Relaxed structures from a DFT study of an N vacancy near the interface of Si3N4 on the polar faces of GaN

They can include metastable forms and reference structures, such as a clean host or a free molecule. Learned potentials proposed many of the starting structures, and made any amorphous part.

A reaction's end (Ga75H23N145Si50, charge +1), relaxed in r2SCAN:
293
Lattice="11.4786 0 0 -0.4415 11.4701 0 -0.2932 -0.2245 23.9293" pbc="T T T"
H 7.236 10.295 0.018
N 10.161 1.229 0.446
N 0.02 6.614 0.581
N 9.182 4.398 0.692
N 1.683 0.426 0.83
N 6.991 1.958 0.787
N 3.845 2.711 0.832
N 0.761 3.558 0.846
N 6.129 4.975 0.765
N 2.16 8.848 0.838
N 10.535 9.627 0.788
N 4.296 11.089 0.771
N 3.051 5.771 0.854
N 8.3 7.35 0.925
N 5.259 8.074 0.892
N 7.414 10.396 1.006
Ga 8.731 2.491 1.263
Ga 9.229 10.965 1.322
Ga 6.527 0.268 1.45
Ga 0.404 1.668 1.37
Ga 5.694 3.164 1.415
Ga 10.945 4.856 1.444
Ga 4.745 6.257 1.418
Ga 1.785 7.023 1.387
Ga 10.124 7.84 1.372
Ga 0.837 10.179 1.391
Ga 3.366 0.899 1.455
Ga 2.587 4.081 1.47
Ga 7.841 5.556 1.468
Ga 3.912 9.335 1.492
Ga 6.992 8.608 1.562
N 0.352 1.733 3.34
N 8.791 2.498 3.272
N 10.099 7.841 3.322
N 9.214 10.932 3.298
N 6.528 0.19 3.398
N 3.468 0.943 3.402
N 5.651 3.253 3.369
N 2.567 3.996 3.408
N 10.962 4.823 3.354
N 7.87 5.543 3.384
N 4.808 6.31 3.384
N 1.688 7.082 3.361
N 3.904 9.359 3.409
N 0.809 10.118 3.362
N 6.996 8.606 3.462
Ga 1.678 0.443 3.994
Ga 10.087 1.23 3.996
Ga 7.007 1.988 3.965
Ga 3.897 2.727 4.031
Ga 0.801 3.5 4.006
Ga 9.203 4.26 3.992
Ga 6.096 5.024 4.024
Ga 3.02 5.799 3.994
Ga -0.057 6.595 4.027
Ga 8.343 7.329 4.025
Ga 2.117 8.858 4.026
Ga 10.526 9.643 3.983
Ga 7.45 10.421 4.009
Ga 5.222 8.078 4.059
Ga 4.338 11.151 4.057
N 7.001 1.979 5.932
N 9.208 4.268 5.939
N 10.522 9.641 5.941
N 1.682 0.449 5.963
N 10.088 1.216 5.957
N 3.896 2.735 5.979
N 0.804 3.503 5.958
N 6.107 5.026 5.963
N 3.015 5.798 5.954
N -0.073 6.576 5.97
N 8.335 7.338 5.963
N 5.218 8.089 5.991
N 2.123 8.869 5.973
N 7.447 10.407 5.959
N 4.336 11.152 5.999
Ga 6.553 0.201 6.6
Ga 3.44 0.958 6.623
Ga 0.374 1.723 6.626
Ga 8.757 2.484 6.588
Ga 5.667 3.236 6.593
Ga 2.572 4.016 6.604
Ga 10.974 4.782 6.595
Ga 7.876 5.546 6.567
Ga 4.777 6.294 6.603
Ga 1.706 7.08 6.599
Ga 10.095 7.871 6.606
Ga 6.995 8.618 6.579
Ga 3.886 9.364 6.615
Ga 0.802 10.145 6.625
Ga 9.208 10.905 6.612
N 8.752 2.488 8.539
N 5.661 3.228 8.543
N 10.987 4.784 8.547
N 7.871 5.558 8.503
N 4.78 6.284 8.55
N 1.709 7.083 8.541
N 6.985 8.619 8.522
N 6.539 0.185 8.561
N 3.438 0.959 8.578
N 0.385 1.719 8.598
N 2.572 4.011 8.562
N 10.1 7.897 8.556
N 3.881 9.35 8.555
N 0.809 10.142 8.598
N 9.206 10.903 8.572
Ga 9.198 4.292 9.122
Ga -0.061 6.596 9.142
Ga 8.323 7.348 9.121
Ga 5.223 8.077 9.143
Ga 10.082 1.221 9.193
Ga 6.987 1.969 9.186
Ga 3.892 2.741 9.213
Ga 0.827 3.505 9.24
Ga 6.118 5.01 9.153
Ga 3.006 5.794 9.199
Ga 2.123 8.853 9.228
Ga 7.435 10.388 9.187
Ga 4.31 11.134 9.174
Ga 1.701 0.435 9.286
Ga 10.536 9.674 9.283
N 9.191 4.331 11.045
N 8.328 7.369 11.038
N 10.065 1.238 11.133
N 6.128 4.976 11.104
N 2.997 5.794 11.147
N -0.067 6.631 11.068
N 5.227 8.045 11.085
N 4.266 11.086 11.114
N 6.988 1.947 11.157
N 3.893 2.744 11.169
N 0.822 3.517 11.241
N 2.129 8.826 11.193
N 7.421 10.381 11.156
N 1.715 0.42 11.279
N 10.541 9.736 11.318
Ga 10.953 4.857 11.638
Ga 6.469 0.141 11.71
Ga 8.769 2.554 11.687
Ga 7.86 5.607 11.698
Ga 4.789 6.246 11.703
Ga 10.073 7.894 11.725
Ga 6.98 8.578 11.708
Ga 3.914 9.279 11.749
Ga 5.665 3.207 11.77
Ga 1.671 7.04 11.822
Ga 3.49 0.958 11.86
Ga 0.346 1.703 11.855
Ga 2.601 4.039 11.908
Ga 9.116 10.998 11.861
Ga 0.905 10.097 12.01
H 0.226 1.504 13.4
N 6.088 -0.06 13.544
H 3.822 1.116 13.459
N 8.947 2.941 13.54
N 10.79 5.184 13.58
N 8.065 5.745 13.615
N 4.991 6.098 13.601
N 9.967 7.804 13.629
N 6.948 8.254 13.599
N 2.967 4.232 13.781
N 1.4 7.098 13.763
N 4.015 8.676 13.78
N 9.023 0.008 13.888
N 5.583 3.118 13.852
H -0.008 4.525 13.982
N 1.495 9.775 13.98
H 6.557 3.349 14.08
Si 9.143 4.556 14.067
Si 8.364 7.381 14.128
H 4.234 9.621 14.136
Si -0.238 6.824 14.237
Si 5.453 7.601 14.217
Si 4.571 4.627 14.332
H 0.449 2.637 14.422
Si 2.351 8.338 14.489
H 9.323 10.991 14.457
Si 5.565 1.28 14.555
Si 6.976 11.16 14.583
Si 8.823 1.703 14.69
N 0.575 3.344 15.156
Si 2.202 3.86 15.243
N 7.24 1.352 15.251
Si 0.782 10.455 15.308
N 1.544 0.635 15.616
N 10.539 10.685 15.63
N 9.213 4.321 15.739
N 3.384 2.686 15.839
N 8.413 7.76 15.849
N 4.652 0.368 15.928
N 10.087 1.83 15.898
N 5.603 7.678 15.931
N 6.694 10.151 15.899
N -0.401 6.775 15.995
Si 10.614 3.436 16.149
N 4.726 4.815 16.067
Si -0.104 0.804 16.273
Si 3.035 1.126 16.32
H 9.036 5.105 16.349
N 1.987 5.248 16.339
N 2.756 8.089 16.267
Si 7.009 8.545 16.43
Si 9.747 7.536 16.871
N 0.925 9.656 16.895
Si 5.331 10.751 16.872
H 6.382 2.019 17.012
Si 4.529 3.339 16.971
Si 4.346 8.172 16.987
Si 0.505 5.679 17.051
Si 3.493 5.448 17.152
Si 10.834 10.182 17.252
N -0.367 4.197 17.581
N 5.682 2.336 17.692
Si 1.652 8.382 17.687
H 6.875 6.015 17.849
H 2.733 10.567 17.78
N 2.495 1.447 17.919
N -0.214 0.29 17.987
N 10.068 8.903 17.954
N 6.858 0.088 18.149
N 9.451 6.393 18.088
N 4.031 6.77 18.104
N 3.504 4.057 18.183
N 7.068 8.753 18.15
H 3.247 10.737 18.289
H 1.961 0.713 18.362
N 0.737 6.909 18.396
H 8.782 2.217 18.715
Si 7.977 5.981 18.825
Si 2.668 2.792 18.933
Si 7.374 10.349 18.877
Si 5.924 1.264 19.111
N 9.707 2.253 19.138
Si 10.135 3.932 19.052
Si 10.655 6.609 19.297
Si 10.361 0.704 19.434
N 8.429 4.438 19.395
N 2.036 8.764 19.418
N 8.961 10.698 19.542
Si 6.52 8.122 19.723
Si 10.074 9.321 19.683
Si 4.311 6.275 19.797
N 4.977 -0.076 19.923
N 1.304 3.049 19.987
N -0.392 5.101 19.967
N 3.826 2.314 20.09
N 5.456 4.904 20.145
N 7.543 6.88 20.249
Si 1.687 7.276 20.233
N 6.419 2.465 20.335
N 2.592 5.843 20.348
N 9.974 7.768 20.328
N 4.906 7.923 20.268
N 6.646 9.751 20.32
Si 7.155 4.014 20.448
N 2.148 0.331 20.493
N -0.042 9.907 20.617
Si 1.702 10.083 20.586
Si 4.918 3.369 20.736
Si 1.168 4.654 20.654
Si 3.785 0.755 20.772
Si 4.795 9.735 20.813
N 11 0.94 21.143
Si 1.139 1.605 21.063
H -0.391 10.746 21.105
Si 8.739 7.366 21.471
H 0.197 8.265 21.632
N 0.726 7.391 21.709
N 3.137 9.868 21.66
Si 7.279 10.099 21.916
N 8.366 0.288 22.154
N 7.371 4.285 22.18
N 0.759 4.825 22.338
N 8.255 8.76 22.291
N 4.089 0.938 22.448
N 4.531 3.632 22.395
N 9.562 6.008 22.357
N 5.535 10.144 22.402
H 7.573 0.814 22.545
Si 9.807 1.254 22.518
N 1.687 2.304 22.541
N 10.128 3.032 22.515
H 5.513 6.111 22.556
Si -0.178 6.215 22.723
Si 8.971 4.38 22.852
Si 5.793 4.714 22.949
Si 3.443 2.404 23.043
Si 4.052 10.828 22.956
Si 0.384 3.34 23.06
H 1.922 8.617 23.746
H 10.163 9.385 23.696
H 7.956 7.269 23.844
H 5.004 7.901 23.802

A reaction's end (Ga75H23N145Si50, charge +1), relaxed in r2SCAN:
293
Lattice="11.4786 0 0 -0.4415 11.4701 0 -0.2932 -0.2245 23.9293" pbc="T T T"
H 7.218 10.301 0.035
N 10.19 1.218 0.464
N 0.051 6.594 0.56
N 9.206 4.383 0.692
N 1.708 0.418 0.831
N 7.018 1.946 0.794
N 3.873 2.7 0.832
N 0.792 3.543 0.835
N 6.153 4.966 0.768
N 3.075 5.763 0.85
N 2.183 8.84 0.836
N 10.559 9.617 0.786
N 4.328 11.072 0.791
N 8.324 7.339 0.922
N 5.282 8.064 0.895
N 7.436 10.389 1.017
Ga 8.758 2.481 1.267
Ga 9.252 10.954 1.323
Ga 0.43 1.661 1.374
Ga 5.719 3.155 1.414
Ga 10.974 4.844 1.431
Ga 4.767 6.248 1.414
Ga 1.805 7.013 1.377
Ga 10.15 7.825 1.357
Ga 0.859 10.171 1.386
Ga 6.551 0.262 1.467
Ga 3.392 0.889 1.452
Ga 2.612 4.071 1.461
Ga 7.867 5.547 1.463
Ga 3.933 9.32 1.499
Ga 7.016 8.598 1.561
N 0.368 1.733 3.34
N 8.806 2.497 3.275
N 10.978 4.82 3.345
N 10.116 7.836 3.313
N 9.23 10.928 3.299
N 6.542 0.19 3.411
N 3.482 0.941 3.401
N 5.666 3.253 3.369
N 2.58 3.996 3.402
N 7.886 5.542 3.379
N 4.821 6.309 3.38
N 1.7 7.079 3.353
N 3.916 9.355 3.413
N 0.823 10.116 3.358
N 7.011 8.603 3.463
Ga 1.69 0.441 3.988
Ga 10.101 1.228 3.991
Ga 7.022 1.991 3.965
Ga 3.909 2.728 4.023
Ga 0.814 3.501 4.001
Ga 9.219 4.262 3.986
Ga 6.11 5.026 4.017
Ga 3.032 5.8 3.986
Ga -0.044 6.593 4.021
Ga 8.36 7.327 4.02
Ga 2.126 8.854 4.021
Ga 10.54 9.638 3.977
Ga 7.466 10.417 4.007
Ga 5.236 8.075 4.054
Ga 4.349 11.149 4.054
N 7.006 1.989 5.93
N 9.213 4.278 5.934
N 3.018 5.809 5.947
N 10.528 9.644 5.936
N 1.682 0.455 5.958
N 10.093 1.224 5.952
N 3.897 2.746 5.972
N 0.804 3.512 5.955
N 6.113 5.039 5.958
N -0.07 6.582 5.967
N 8.342 7.343 5.959
N 5.224 8.095 5.985
N 2.123 8.873 5.968
N 7.455 10.41 5.957
N 4.338 11.157 5.996
Ga 6.558 0.207 6.584
Ga 3.439 0.967 6.606
Ga 0.377 1.733 6.62
Ga 8.764 2.495 6.577
Ga 5.67 3.251 6.578
Ga 2.57 4.029 6.593
Ga 10.974 4.79 6.596
Ga 7.881 5.555 6.565
Ga 4.779 6.304 6.597
Ga 1.705 7.087 6.598
Ga 10.098 7.878 6.605
Ga 6.999 8.621 6.572
Ga 3.888 9.365 6.602
Ga 0.805 10.15 6.619
Ga 9.217 10.912 6.603
N 6.539 0.198 8.544
N 8.752 2.509 8.526
N 5.655 3.256 8.527
N 2.557 4.037 8.549
N 7.867 5.575 8.504
N 4.771 6.304 8.545
N 1.697 7.098 8.543
N 6.978 8.627 8.515
N 3.872 9.353 8.541
N 3.427 0.977 8.561
N 0.377 1.738 8.596
N 10.973 4.8 8.551
N 10.091 7.912 8.558
N 0.804 10.155 8.594
N 9.211 10.921 8.562
Ga 6.984 1.994 9.148
Ga 9.185 4.307 9.133
Ga 6.11 5.038 9.149
Ga -0.073 6.611 9.147
Ga 8.315 7.363 9.127
Ga 5.216 8.093 9.146
Ga 4.301 11.141 9.126
Ga 10.072 1.242 9.188
Ga 3.881 2.768 9.174
Ga 0.816 3.526 9.236
Ga 2.999 5.815 9.197
Ga 2.117 8.867 9.229
Ga 7.442 10.395 9.156
Ga 1.689 0.45 9.27
Ga 10.532 9.687 9.282
N 8.307 7.394 11.048
N 10.043 1.272 11.132
N 6.971 1.981 11.105
N 3.87 2.784 11.125
N 9.159 4.347 11.065
N 6.108 5.021 11.101
N 2.985 5.824 11.146
N -0.094 6.65 11.073
N 5.212 8.072 11.093
N 7.432 10.391 11.117
N 4.251 11.097 11.059
N 0.801 3.546 11.238
N 2.114 8.845 11.197
N 1.698 0.439 11.274
N 10.531 9.758 11.321
Ga 6.475 0.16 11.589
Ga 10.921 4.878 11.649
Ga 3.489 0.986 11.747
Ga 8.733 2.57 11.706
Ga 5.647 3.245 11.714
Ga 7.836 5.641 11.718
Ga 4.77 6.279 11.729
Ga 10.05 7.918 11.738
Ga 6.963 8.609 11.714
Ga 0.33 1.731 11.846
Ga 1.647 7.057 11.823
Ga 3.897 9.306 11.757
Ga 9.11 11.026 11.847
Ga 2.58 4.069 11.896
Ga 0.892 10.111 12.023
H 3.907 1.199 13.34
N 6.131 -0.016 13.403
H 0.186 1.528 13.386
N 8.789 2.947 13.587
N 10.703 5.197 13.583
N 8.004 5.803 13.646
N 4.968 6.137 13.642
N 9.93 7.836 13.643
N 6.915 8.342 13.628
N 5.549 3.138 13.763
N 2.931 4.272 13.77
N 1.352 7.092 13.757
N 3.972 8.703 13.79
N 8.987 0.037 13.872
H 6.523 3.341 14.015
H -0.099 4.535 13.993
N 1.457 9.766 14.003
Si 9.049 4.579 14.093
Si -0.287 6.835 14.242
Si 8.326 7.444 14.173
Si 5.418 7.658 14.25
H 4.149 9.636 14.198
Si 5.403 1.287 14.306
Si 4.547 4.632 14.323
H 0.369 2.662 14.391
Si 2.31 8.317 14.507
H 9.264 11.011 14.455
Si 6.928 11.103 14.496
Si 8.735 1.687 14.739
N 0.489 3.382 15.114
Si 2.12 3.887 15.211
N 7.111 1.281 15.322
Si 0.749 10.471 15.321
N 4.587 0.548 15.624
N 1.457 0.672 15.562
N 10.51 10.654 15.687
N 3.215 2.707 15.818
N 9.142 4.335 15.764
N 10.023 1.833 15.909
N 8.371 7.86 15.886
N -0.425 6.794 16
N 5.567 7.804 15.961
N 6.721 10.33 15.96
Si 10.554 3.447 16.142
N 4.744 4.703 16.067
Si 3.005 1.102 16.176
Si -0.165 0.8 16.284
N 2.706 8.021 16.262
H 9.019 5.134 16.37
N 1.972 5.215 16.37
Si 6.959 8.719 16.468
Si 6.187 0.28 16.754
Si 4.477 3.175 16.887
Si 9.727 7.588 16.887
N 1.012 9.758 16.945
Si 4.26 7.944 17.042
Si 0.488 5.686 17.055
Si 3.485 5.277 17.188
Si -0.592 10.208 17.313
H 6.588 2.568 17.484
N 5.696 2.07 17.578
N 11.079 4.195 17.568
H 4.819 10.967 17.593
Si 1.659 8.408 17.684
H 6.882 6.055 17.847
N 2.753 1.23 17.888
H 4.418 9.134 17.877
N -0.208 0.327 18.007
N 10.154 8.904 18
N 9.457 6.415 18.086
N 4.035 6.584 18.106
N 3.541 3.879 18.167
N 7.097 8.865 18.173
N 7.363 0.409 18.338
H 2.466 0.39 18.366
N 0.748 6.905 18.405
H 8.794 2.125 18.842
Si 7.99 5.994 18.817
Si 2.712 2.612 18.916
Si 7.503 10.414 18.951
Si 10.138 3.906 19.058
Si 6.108 1.179 19.239
N 9.734 2.243 19.221
Si 10.668 6.588 19.298
N 8.428 4.438 19.374
N 2.082 8.736 19.41
Si 10.411 0.694 19.487
Si 6.567 8.154 19.701
Si 10.166 9.293 19.743
N 9.084 10.652 19.655
Si 4.342 6.253 19.809
N 1.321 2.967 19.933
N -0.366 5.07 19.949
N 5.109 -0.093 19.984
N 5.475 4.9 20.15
N 3.818 2.277 20.162
N 7.572 6.89 20.239
Si 1.706 7.226 20.19
N 4.951 7.911 20.239
N 6.427 2.51 20.318
N 2.617 5.792 20.321
N 10.017 7.736 20.353
N 6.718 9.755 20.356
N 2.227 0.283 20.492
Si 7.164 4.051 20.457
Si 1.202 4.59 20.613
Si 1.78 10.038 20.603
Si 4.917 3.365 20.728
N 0.047 9.857 20.688
Si 3.865 0.71 20.8
Si 4.869 9.714 20.837
Si 1.203 1.558 21.064
N 11.07 0.901 21.188
H -0.304 10.701 21.166
Si 8.772 7.34 21.48
H 0.274 8.234 21.642
N 0.781 7.346 21.693
N 3.212 9.846 21.667
Si 7.34 10.065 21.954
N 8.414 0.262 22.184
N 7.397 4.289 22.184
N 0.793 4.78 22.304
N 9.598 5.971 22.346
N 8.299 8.717 22.33
N 4.565 3.619 22.396
N 5.593 10.098 22.443
N 4.146 0.908 22.478
Si 9.857 1.23 22.536
N 1.738 2.281 22.533
N 10.156 3.005 22.522
H 7.634 0.772 22.62
H 5.529 6.099 22.56
Si -0.134 6.178 22.695
Si 9.003 4.358 22.852
Si 3.485 2.382 23.04
Si 0.421 3.309 23.046
Si 5.817 4.704 22.955
Si 4.111 10.8 22.98
H 1.948 8.608 23.744
H 10.183 9.374 23.694
H 7.977 7.274 23.841
H 5.028 7.898 23.805

A reaction's end (Ga75H23N145Si50, charge +1), relaxed in r2SCAN:
293
Lattice="11.4786 0 0 -0.4415 11.4701 0 -0.2932 -0.2245 23.9293" pbc="T T T"
H 7.236 10.295 0.018
N 10.161 1.229 0.446
N 0.02 6.614 0.581
N 9.182 4.398 0.692
N 1.683 0.426 0.83
N 6.991 1.958 0.787
N 3.845 2.711 0.832
N 0.761 3.558 0.846
N 6.129 4.975 0.765
N 2.16 8.848 0.838
N 10.535 9.627 0.788
N 4.296 11.089 0.771
N 3.051 5.771 0.854
N 8.3 7.35 0.925
N 5.259 8.074 0.892
N 7.414 10.396 1.006
Ga 8.731 2.491 1.263
Ga 9.229 10.965 1.322
Ga 6.527 0.268 1.45
Ga 0.404 1.668 1.37
Ga 5.694 3.164 1.415
Ga 10.945 4.856 1.444
Ga 4.745 6.257 1.418
Ga 1.785 7.023 1.387
Ga 10.124 7.84 1.372
Ga 0.837 10.179 1.392
Ga 3.366 0.899 1.455
Ga 2.587 4.081 1.47
Ga 7.841 5.556 1.468
Ga 3.912 9.335 1.492
Ga 6.992 8.608 1.562
N 0.352 1.733 3.34
N 8.791 2.498 3.272
N 10.099 7.841 3.322
N 9.214 10.932 3.298
N 6.528 0.19 3.398
N 3.468 0.943 3.402
N 5.651 3.253 3.369
N 2.567 3.996 3.408
N 10.962 4.823 3.354
N 7.87 5.543 3.384
N 4.808 6.31 3.384
N 1.688 7.082 3.361
N 3.904 9.359 3.409
N 0.809 10.118 3.362
N 6.996 8.606 3.462
Ga 1.678 0.443 3.994
Ga 10.087 1.23 3.996
Ga 7.007 1.988 3.965
Ga 3.897 2.727 4.031
Ga 0.801 3.5 4.006
Ga 9.203 4.26 3.992
Ga 6.096 5.024 4.024
Ga 3.02 5.799 3.994
Ga -0.057 6.595 4.027
Ga 8.343 7.329 4.025
Ga 2.117 8.858 4.026
Ga 10.526 9.643 3.983
Ga 7.45 10.421 4.009
Ga 5.222 8.078 4.059
Ga 4.338 11.151 4.057
N 7.001 1.979 5.932
N 9.208 4.268 5.939
N 10.522 9.641 5.941
N 1.682 0.449 5.963
N 10.087 1.216 5.957
N 3.896 2.735 5.979
N 0.804 3.503 5.958
N 6.107 5.026 5.963
N 3.015 5.798 5.954
N -0.073 6.576 5.97
N 8.335 7.338 5.963
N 5.218 8.089 5.991
N 2.122 8.869 5.973
N 7.447 10.407 5.959
N 4.336 11.152 5.999
Ga 6.552 0.201 6.6
Ga 3.44 0.958 6.623
Ga 0.374 1.723 6.626
Ga 8.757 2.484 6.588
Ga 5.667 3.236 6.593
Ga 2.572 4.016 6.604
Ga 10.974 4.782 6.595
Ga 7.876 5.546 6.567
Ga 4.777 6.294 6.603
Ga 1.705 7.08 6.599
Ga 10.095 7.871 6.606
Ga 6.995 8.618 6.579
Ga 3.886 9.364 6.615
Ga 0.802 10.145 6.625
Ga 9.208 10.905 6.612
N 8.752 2.488 8.539
N 5.661 3.228 8.543
N 10.987 4.784 8.547
N 7.871 5.558 8.503
N 4.78 6.284 8.55
N 1.709 7.083 8.541
N 6.985 8.619 8.522
N 6.539 0.185 8.561
N 3.438 0.958 8.578
N 0.385 1.719 8.598
N 2.572 4.011 8.562
N 10.1 7.897 8.556
N 3.881 9.35 8.555
N 0.808 10.142 8.598
N 9.205 10.903 8.572
Ga 9.198 4.292 9.122
Ga -0.061 6.596 9.142
Ga 8.323 7.348 9.121
Ga 5.223 8.077 9.143
Ga 10.082 1.221 9.193
Ga 6.987 1.969 9.186
Ga 3.892 2.741 9.213
Ga 0.827 3.505 9.24
Ga 6.118 5.01 9.153
Ga 3.005 5.794 9.199
Ga 2.123 8.853 9.228
Ga 7.435 10.388 9.187
Ga 4.31 11.134 9.174
Ga 1.701 0.435 9.286
Ga 10.536 9.674 9.283
N 9.191 4.331 11.045
N 8.328 7.369 11.038
N 10.065 1.238 11.133
N 6.128 4.976 11.104
N 2.997 5.794 11.147
N -0.067 6.631 11.068
N 5.227 8.045 11.085
N 4.266 11.086 11.114
N 6.988 1.947 11.157
N 3.893 2.744 11.169
N 0.822 3.517 11.241
N 2.129 8.826 11.193
N 7.421 10.381 11.156
N 1.715 0.42 11.278
N 10.541 9.736 11.318
Ga 10.953 4.857 11.638
Ga 6.469 0.141 11.71
Ga 8.769 2.554 11.687
Ga 7.86 5.607 11.698
Ga 4.789 6.246 11.703
Ga 10.073 7.894 11.725
Ga 6.98 8.578 11.708
Ga 3.914 9.279 11.749
Ga 5.665 3.207 11.77
Ga 1.671 7.04 11.822
Ga 3.49 0.958 11.861
Ga 0.346 1.703 11.855
Ga 2.602 4.04 11.908
Ga 9.116 10.998 11.861
Ga 0.905 10.097 12.01
H 0.226 1.504 13.4
N 6.088 -0.06 13.544
H 3.82 1.116 13.459
N 8.947 2.941 13.54
N 10.79 5.184 13.58
N 8.065 5.745 13.615
N 4.991 6.098 13.601
N 9.967 7.804 13.629
N 6.949 8.254 13.599
N 2.967 4.232 13.781
N 1.4 7.098 13.763
N 4.015 8.676 13.78
N 9.023 0.008 13.888
N 5.584 3.118 13.852
H -0.008 4.525 13.982
N 1.495 9.775 13.98
H 6.557 3.349 14.08
Si 9.143 4.556 14.067
Si 8.364 7.381 14.128
H 4.234 9.621 14.136
Si -0.238 6.824 14.237
Si 5.453 7.601 14.217
Si 4.571 4.627 14.333
H 0.449 2.638 14.422
Si 2.351 8.338 14.489
H 9.323 10.991 14.457
Si 5.566 1.28 14.555
Si 6.977 11.16 14.583
Si 8.823 1.703 14.69
N 0.575 3.345 15.156
Si 2.202 3.86 15.243
N 7.24 1.352 15.251
Si 0.782 10.455 15.308
N 1.544 0.635 15.616
N 10.539 10.685 15.63
N 9.213 4.321 15.739
N 3.384 2.686 15.839
N 8.413 7.76 15.849
N 4.653 0.368 15.928
N 10.087 1.83 15.898
N 5.603 7.678 15.931
N 6.695 10.151 15.899
N -0.401 6.775 15.995
Si 10.614 3.436 16.149
N 4.726 4.815 16.067
Si -0.104 0.804 16.274
Si 3.035 1.126 16.32
H 9.036 5.105 16.349
N 1.987 5.248 16.339
N 2.756 8.089 16.267
Si 7.009 8.545 16.43
Si 9.748 7.536 16.871
N 0.925 9.656 16.895
Si 5.331 10.751 16.872
H 6.382 2.019 17.013
Si 4.529 3.339 16.971
Si 4.346 8.172 16.987
Si 0.505 5.679 17.051
Si 3.493 5.448 17.152
Si 10.834 10.182 17.252
N -0.367 4.198 17.581
N 5.683 2.337 17.692
Si 1.653 8.382 17.687
H 6.875 6.015 17.849
H 2.729 10.568 17.782
N 2.495 1.447 17.92
N -0.214 0.29 17.987
N 10.068 8.903 17.954
N 6.859 0.088 18.149
N 9.451 6.393 18.088
N 4.031 6.77 18.104
N 3.504 4.057 18.183
N 7.068 8.753 18.15
H 3.248 10.733 18.288
H 1.961 0.713 18.363
N 0.737 6.909 18.396
H 8.783 2.217 18.714
Si 7.977 5.981 18.825
Si 2.668 2.792 18.933
Si 7.374 10.349 18.877
Si 5.924 1.264 19.111
N 9.707 2.253 19.138
Si 10.136 3.932 19.052
Si 10.655 6.609 19.297
Si 10.361 0.704 19.434
N 8.43 4.438 19.396
N 2.036 8.764 19.419
N 8.961 10.698 19.542
Si 6.52 8.122 19.723
Si 10.074 9.321 19.683
Si 4.311 6.275 19.797
N 4.977 -0.076 19.923
N 1.304 3.049 19.987
N -0.392 5.102 19.967
N 3.826 2.314 20.09
N 5.456 4.904 20.145
N 7.543 6.88 20.249
Si 1.687 7.276 20.234
N 6.42 2.465 20.335
N 2.592 5.843 20.348
N 9.974 7.768 20.328
N 4.906 7.923 20.268
N 6.646 9.751 20.32
Si 7.156 4.014 20.448
N 2.148 0.331 20.493
N -0.042 9.907 20.617
Si 1.702 10.083 20.586
Si 4.918 3.37 20.736
Si 1.168 4.654 20.654
Si 3.785 0.755 20.772
Si 4.795 9.735 20.813
N 11 0.94 21.143
Si 1.139 1.605 21.063
H -0.391 10.746 21.105
Si 8.739 7.366 21.471
H 0.197 8.265 21.632
N 0.726 7.391 21.709
N 3.137 9.868 21.66
Si 7.279 10.099 21.916
N 8.366 0.288 22.154
N 7.371 4.285 22.18
N 0.759 4.825 22.338
N 8.255 8.76 22.291
N 4.089 0.938 22.448
N 4.531 3.632 22.395
N 9.562 6.008 22.357
N 5.535 10.144 22.402
H 7.573 0.815 22.545
Si 9.807 1.254 22.518
N 1.687 2.304 22.541
N 10.128 3.032 22.515
H 5.513 6.111 22.556
Si -0.178 6.215 22.723
Si 8.971 4.38 22.852
Si 5.793 4.714 22.949
Si 3.444 2.404 23.043
Si 4.052 10.828 22.956
Si 0.384 3.34 23.06
H 1.922 8.617 23.746
H 10.163 9.385 23.696
H 7.956 7.269 23.844
H 5.004 7.901 23.802
